Relaxed surfaces of Sc5SiTe5 (C2/m)

Miller indices refer to the conventional cell with roughly a = 13.0 Å, b = 5.8 Å, c = 8.2 Å, beta = 108.7°. A slab's termination, or an adsorbate's site, needn't be the most stable one. Unless it was free, the lattice is the bulk crystal's, which may come from another functional.

A (010) slab with H added as an adsorbate (HSc15Si3Te15), relaxed in RPBE with the first 22 atoms held:
34
Lattice="8.2684 0 0 -4.0626 12.4441 0 0 0 20.767" pbc="T T F"
Te -2.031 6.222 5.487
Te 2.059 2.144 6.056
Te 6.293 2.202 6.099
Te -2.087 10.242 6.099
Te 2.147 10.3 6.056
Sc 0.133 4.32 6.31
Sc 4.031 4.303 6.324
Si 2.103 6.222 6.298
Sc 0.175 8.141 6.324
Sc 4.073 8.124 6.31
Sc 0 0 6.506
Si 0 0 9.134
Te 4.134 0 9.134
Sc 1.967 1.94 9.134
Sc 6.308 1.9 9.134
Te 4.178 4.078 9.134
Te -0.069 4.207 9.134
Sc 2.103 6.222 9.134
Te 4.275 8.238 9.134
Te 0.028 8.366 9.134
Sc -2.102 10.544 9.134
Sc 2.239 10.504 9.134
Sc 8.231 0 11.758
Sc 3.986 4.322 11.944
Si 2.103 6.366 11.933
Sc 0.098 8.204 11.942
Sc 0.182 4.348 11.961
Sc 4.137 8.201 11.953
Te 2.057 2.097 12.175
Te 6.305 2.262 12.157
Te -2.066 10.313 12.185
Te 2.142 10.321 12.22
H 2.12 5.013 12.849
Te 6.229 6.231 12.775

A (010) slab with H added as an adsorbate (HSc15Si3Te15), relaxed in RPBE with the first 22 atoms held:
34
Lattice="8.2684 0 0 -4.0626 12.4441 0 0 0 20.767" pbc="T T F"
Te -2.031 6.222 5.487
Te 2.059 2.144 6.056
Te 6.293 2.202 6.099
Te -2.087 10.242 6.099
Te 2.147 10.3 6.056
Sc 0.133 4.32 6.31
Sc 4.031 4.303 6.324
Si 2.103 6.222 6.298
Sc 0.175 8.141 6.324
Sc 4.073 8.124 6.31
Sc 0 0 6.506
Si 0 0 9.134
Te 4.134 0 9.134
Sc 1.967 1.94 9.134
Sc 6.308 1.9 9.134
Te 4.178 4.078 9.134
Te -0.069 4.207 9.134
Sc 2.103 6.222 9.134
Te 4.275 8.238 9.134
Te 0.028 8.366 9.134
Sc -2.102 10.544 9.134
Sc 2.239 10.504 9.134
H 1.381 0.121 10.175
Sc 0.079 0.03 11.769
Sc 4.063 4.319 11.947
Sc 0.196 8.159 11.946
Sc 0.139 4.332 11.963
Si 2.118 6.234 11.956
Sc 4.086 8.132 11.96
Te 6.312 2.216 12.175
Te -2.067 10.227 12.201
Te 2.172 10.31 12.208
Te 2.088 2.198 12.274
Te -2.011 6.236 12.793

A (010) slab with H added as an adsorbate (HSc15Si3Te15), relaxed in RPBE with the first 22 atoms held:
34
Lattice="8.2684 0 0 -4.0626 12.4441 0 0 0 20.767" pbc="T T F"
Te -2.031 6.222 5.487
Te 2.059 2.144 6.056
Te 6.293 2.202 6.099
Te -2.087 10.242 6.099
Te 2.147 10.3 6.056
Sc 0.133 4.32 6.31
Sc 4.031 4.303 6.324
Si 2.103 6.222 6.298
Sc 0.175 8.141 6.324
Sc 4.073 8.124 6.31
Sc 0 0 6.506
Si 0 0 9.134
Te 4.134 0 9.134
Sc 1.967 1.94 9.134
Sc 6.308 1.9 9.134
Te 4.178 4.078 9.134
Te -0.069 4.207 9.134
Sc 2.103 6.222 9.134
Te 4.275 8.238 9.134
Te 0.028 8.366 9.134
Sc -2.102 10.544 9.134
Sc 2.239 10.504 9.134
Sc 0 0 11.75
Sc 4.097 4.227 11.923
Sc 0.068 4.258 11.94
Sc 0.109 8.217 11.923
Sc 4.138 8.186 11.94
Si 2.103 6.222 11.98
Te 2.046 2.149 12.237
Te 6.265 2.164 12.199
Te -2.059 10.28 12.199
Te 2.16 10.295 12.237
Te -2.031 6.222 12.794
H 2.103 6.222 13.522

A (010) slab with OH added as an adsorbate (HOSc15Si3Te15), relaxed in RPBE with the first 22 atoms held:
35
Lattice="8.2684 0 0 -4.0626 12.4441 0 0 0 20.767" pbc="T T F"
Te -2.031 6.222 5.487
Te 2.059 2.144 6.056
Te 6.293 2.202 6.099
Te -2.087 10.242 6.099
Te 2.147 10.3 6.056
Sc 0.133 4.32 6.31
Sc 4.031 4.303 6.324
Si 2.103 6.222 6.298
Sc 0.175 8.141 6.324
Sc 4.073 8.124 6.31
Sc 0 0 6.506
Si 0 0 9.134
Te 4.134 0 9.134
Sc 1.967 1.94 9.134
Sc 6.308 1.9 9.134
Te 4.178 4.078 9.134
Te -0.069 4.207 9.134
Sc 2.103 6.222 9.134
Te 4.275 8.238 9.134
Te 0.028 8.366 9.134
Sc -2.102 10.544 9.134
Sc 2.239 10.504 9.134
Sc 0.001 0.001 11.771
Si 2.099 6.184 11.94
Sc 0.114 4.312 11.961
Sc 3.988 4.288 11.954
Sc 4.07 8.091 11.959
Te -2.122 10.241 12.134
Te 2.194 10.329 12.124
Te 2.039 2.123 12.212
Te 6.284 2.174 12.151
Sc 0.162 8.174 12.543
Te 6.133 6.12 12.779
O 0.265 8.299 14.387
H 0.222 8.617 15.295

A (010) slab with Te2 beyond the crystal's formula (Sc40Si8Te42), relaxed in r2SCAN+rVV10:
90
Lattice="12.8744 0 0 5.0447 15.4636 0 0 0 29.3473" pbc="T T F"
Te 14.521 7.995 8.295
Te 1.291 3.859 9.791
Te 3.793 11.584 9.812
Te 6.362 6.438 10.138
Te 8.853 14.184 10.141
Te 9.078 1.279 10.17
Te 5.09 2.616 10.166
Te 10.374 5.051 10.193
Te 11.438 9.031 10.242
Te 7.594 10.424 10.178
Te 12.89 12.771 10.162
Sc 12.998 6.546 10.38
Sc 14.161 10.103 10.363
Sc 2.395 1.222 10.517
Sc 11.707 2.425 10.511
Sc 3.789 5.194 10.528
Sc 5.047 9.007 10.544
Sc 6.223 13.038 10.517
Sc 15.531 14.227 10.526
Si 5.047 15.461 10.465
Sc 7.721 3.857 10.646
Si 2.663 7.685 10.589
Sc 10.223 11.626 10.665
Te 6.443 0.001 13.108
Sc 8.923 1.424 13.146
Sc 5.301 2.617 13.104
Sc 10.098 5.116 13.138
Sc 6.487 6.3 13.102
Te 8.947 7.729 13.15
Sc 11.431 9.164 13.124
Sc 7.814 10.354 13.123
Sc 12.618 12.846 13.099
Sc 9.001 14.05 13.107
Te 12.76 6.448 13.236
Te 14.135 10.366 13.249
Sc 0.004 -0.001 13.274
Te 2.624 1.292 13.292
Te 11.629 2.633 13.309
Si 7.707 3.861 13.268
Te 3.774 5.112 13.319
Sc 15.339 7.747 13.304
Te 5.131 9.012 13.309
Si 10.212 11.61 13.286
Te 6.297 12.837 13.32
Te 15.296 14.177 13.304
Te 5.09 2.586 16.039
Sc 7.756 3.851 16.043
Te 6.447 6.486 16.029
Te 11.467 8.965 16.038
Te 12.844 12.884 16.044
Te 8.968 14.224 16.027
Te 8.96 1.231 16.098
Te 10.336 5.15 16.111
Si 15.388 7.736 16.08
Te 7.596 10.306 16.056
Sc 10.217 11.599 16.073
Si 5.053 15.451 16.061
Sc 2.406 1.244 16.224
Sc 11.665 2.434 16.224
Te 1.274 3.869 16.198
Sc 3.734 5.298 16.245
Sc 12.997 6.481 16.209
Sc 4.92 8.98 16.244
Sc 14.172 10.174 16.202
Te 16.652 11.596 16.239
Sc 6.265 13.011 16.24
Sc 15.522 14.215 16.248
Sc 15.375 7.74 18.701
Sc 5.042 15.435 18.682
Sc 5.173 2.591 18.803
Si 7.558 3.913 18.758
Sc 6.432 6.404 18.819
Sc 11.388 9.173 18.836
Sc 7.826 10.375 18.831
Sc 12.609 12.835 18.822
Sc 9.042 14.023 18.83
Si 10.218 11.6 18.882
Sc 8.935 1.495 18.985
Sc 10.097 5.052 18.967
Te 11.657 2.567 19.106
Te 2.627 1.173 19.169
Te 3.859 5.16 19.21
Te 12.722 6.547 19.154
Te 5.131 8.981 19.181
Te 14.018 10.319 19.177
Te 6.413 12.877 19.207
Te 15.25 14.29 19.185
Te 6.428 0.014 19.536
Te 8.93 7.739 19.557
Te 8.574 3.603 21.052

A (010) slab with Te2 beyond the crystal's formula (Sc20Si4Te22), relaxed in r2SCAN+rVV10:
46
Lattice="8.1328 0 0 -3.993 12.2396 0 0 0 29.3473" pbc="T T F"
Te 4.189 11.323 8.289
Te 4.074 0.043 9.812
Te 0.034 4.048 10.138
Te 4.041 4.049 10.17
Te 0.125 8.311 10.181
Te 4.132 8.093 10.275
Sc -2.113 10.337 10.384
Sc 2.269 10.344 10.353
Sc 2.015 1.982 10.522
Sc 6.137 2.008 10.546
Si -0.007 0.149 10.582
Sc 2.044 6.136 10.672
Sc 0.125 4.205 13.11
Sc 4.001 4.219 13.123
Sc 0.14 8.01 13.137
Te -1.991 6.113 13.158
Sc 4.009 8.033 13.171
Te -1.952 10.13 13.242
Te 2.024 10.23 13.236
Te 2.103 2 13.314
Te 6.104 2.084 13.306
Si 2.064 6.117 13.289
Sc 4.147 12.186 13.295
Te 4.099 4.036 16.041
Te -0.033 4.119 16.033
Si 0.006 0.003 16.058
Sc 2.062 6.174 16.052
Te 4.185 8.129 16.111
Te 0.029 8.23 16.105
Te 4.061 0.006 16.19
Sc 1.945 1.914 16.237
Sc 6.202 1.9 16.224
Sc -2.063 10.35 16.21
Sc 2.2 10.326 16.177
Sc -3.967 12.224 18.675
Sc 0.055 4.137 18.826
Sc 4.066 4.111 18.802
Si 2.077 5.971 18.765
Sc 0.19 8.023 18.963
Sc 3.941 8.015 18.995
Te 2.078 10.267 19.073
Te 2.036 2.071 19.209
Te 6.161 2.071 19.178
Te -2.048 10.048 19.166
Te 6.129 6.077 19.535
Te 2.021 7.036 21.058

A (010) slab with Sc3SiTe7 beyond the crystal's formula (Sc38Si8Te42), relaxed in r2SCAN+rVV10:
88
Lattice="12.8744 0 0 5.0447 15.4636 0 0 0 29.3473" pbc="T T F"
Te 12.155 0.188 8.339
Te 14.114 4.031 9.709
Te 3.79 11.573 9.736
Te 8.975 1.343 10.203
Te 5.113 2.75 10.185
Te 10.359 5.044 10.194
Te 6.316 6.499 10.161
Te 11.585 9.036 10.177
Te 12.884 12.776 10.236
Te 8.869 14.085 10.164
Sc 11.751 2.388 10.332
Te 7.564 10.314 10.304
Sc 15.508 14.281 10.362
Sc 3.685 5.266 10.472
Sc 12.99 6.502 10.482
Si 15.395 7.753 10.527
Sc 4.901 8.975 10.545
Sc 14.226 10.165 10.517
Sc 6.304 12.92 10.507
Sc 7.663 3.914 10.615
Sc 10.184 11.603 10.646
Si 5.15 15.398 10.669
Sc 5.226 2.581 13.02
Sc 8.974 14.113 13.042
Sc 8.929 1.424 13.079
Sc 10.099 5.116 13.09
Sc 6.475 6.325 13.121
Sc 12.864 0.017 13.231
Te 2.621 1.261 13.184
Te 11.62 2.637 13.237
Te 8.96 7.728 13.167
Sc 11.429 9.158 13.169
Sc 12.629 12.858 13.157
Te 15.289 14.184 13.228
Te 11.487 15.462 13.155
Si 7.683 3.876 13.263
Te 3.778 5.111 13.308
Te 12.758 6.467 13.296
Sc 2.522 7.731 13.268
Te 5.138 9.011 13.335
Sc 7.808 10.352 13.272
Te 14.134 10.357 13.336
Si 10.224 11.602 13.278
Te 6.299 12.849 13.331
Te 8.961 1.241 16.011
Te 5.083 2.587 16.013
Te 6.443 6.487 16.039
Te 8.966 14.213 16.016
Sc 2.413 1.246 16.075
Sc 7.698 3.867 16.079
Te 10.337 5.131 16.052
Si 2.538 7.722 16.084
Te 11.475 8.961 16.11
Sc 10.231 11.581 16.116
Te 12.851 12.877 16.119
Si 17.916 15.459 16.069
Sc 11.667 2.44 16.178
Te 14.135 3.869 16.18
Sc 3.746 5.273 16.226
Te 7.6 10.336 16.163
Te 16.653 11.599 16.192
Sc 15.511 14.204 16.19
Sc 12.996 6.481 16.257
Sc 4.995 9.017 16.327
Sc 14.166 10.174 16.269
Sc 6.291 12.948 16.305
Sc 2.558 7.684 18.733
Si 10.115 11.664 18.679
Sc 5.082 15.458 18.701
Sc 8.869 1.433 18.83
Sc 5.32 2.622 18.802
Si 7.7 3.845 18.82
Sc 8.962 14.141 18.84
Sc 10.105 5.095 18.865
Sc 6.536 6.331 18.876
Te 2.656 1.283 19.044
Sc 11.344 9.21 19.016
Sc 12.632 12.781 18.985
Te 14.12 10.254 19.145
Te 15.256 14.285 19.111
Te 11.51 2.562 19.171
Te 3.905 5.098 19.187
Te 12.736 6.554 19.154
Te 5.108 8.848 19.162
Te 6.397 12.976 19.184
Te 6.431 0.024 19.612
Te 8.981 7.567 19.638
Te 10.941 11.41 21.008
